La2ZnIn3 (Cm)

This crystal was modelled from Ca2ZnIn3 (Cm; itself a constructed crystal) by replacing Ca by La.

The geometry is from PBEsol (420 eV cutoff) under symmetry constraints. Values from the machine-learned potential SevenNet-0 follow a separate relaxation.

Computing times, on virtual CPUs of a shared AMD EPYC server
Method | k-points | One run
PBEsol | 9×9×7 | 2.2 min on 1 CPU
r2SCAN | 9×9×7 | 2.7 min on 1 CPU
HSE06 | 7×7×6 | 95 s on 6 CPUs
SevenNet-0 | n/a | under 1 s on 1 CPU
One run is the wall time to compute the 6-atom cell from scratch, at fixed geometry with those k-points, plus any analysis of its bands, orbitals and charges, which differs between methods.

The plasma energy is the unscreened one, from the bands' slopes on the Fermi surface, which was sampled on a fine grid of its own, and not on the k-mesh. It is not the plasmon's energy, which is shifted by transitions between bands. Among metals that have been measured, Drude fits to optical data mostly come within 10% of such values for simple and noble metals. They are up to about 40% lower for transition metals and their compounds, and lower still for strongly correlated ones. The mean over directions is a root mean square. The resistivity is only the part that phonons cause in a perfect, ordered crystal, by the Boltzmann equation with harmonic phonons and no thermal expansion. In tests, half of 74 compounds measured 1.1 to 2 times r2SCAN's value, or 1.2 to 2.1 times PBEsol's, in part from their defects. A quarter measured more, carbides often several times as much, and a few about a third less than was computed. With a mean free path under about 3 nm a real metal's resistivity begins to saturate. That is left out, and may be why PBEsol puts titanium's and vanadium's about 25% high. The mean over directions is the inverse of the mean conductivity, and is near a polycrystal's value.

The crystal is monoclinic, Cm (No. 8), with a = 11.307 Å, b = 4.858 Å, c = 7.676 Å, β = 132.7°. Its sites are La 2a (0.9922, 0, 0.990), 2a (0.9407, 0, 0.440); Zn 2a (0.6371, 0, 0.445); In 2a (0.6307, 0, 0.830), 2a (0.3170, 0, 0.041), 2a (0.2922, 0, 0.578).

Formation energy (eV/atom): PBEsol gives −0.516, SevenNet-0 gives −0.528
Volume per atom (Å³): PBEsol gives 25.83, SevenNet-0 gives 27.34
Resistivity from phonons at 300 K (mean over directions), in μΩ cm: PBEsol gives 141.8
Drude plasma energy (mean over directions), in eV: PBEsol gives 2.63

It has no band gap in PBEsol, and the states at the Fermi level are mainly La d and In p. It has none in HSE06 either.

At 0 K, PBEsol finds no imaginary vibration in a supercell of 108 atoms.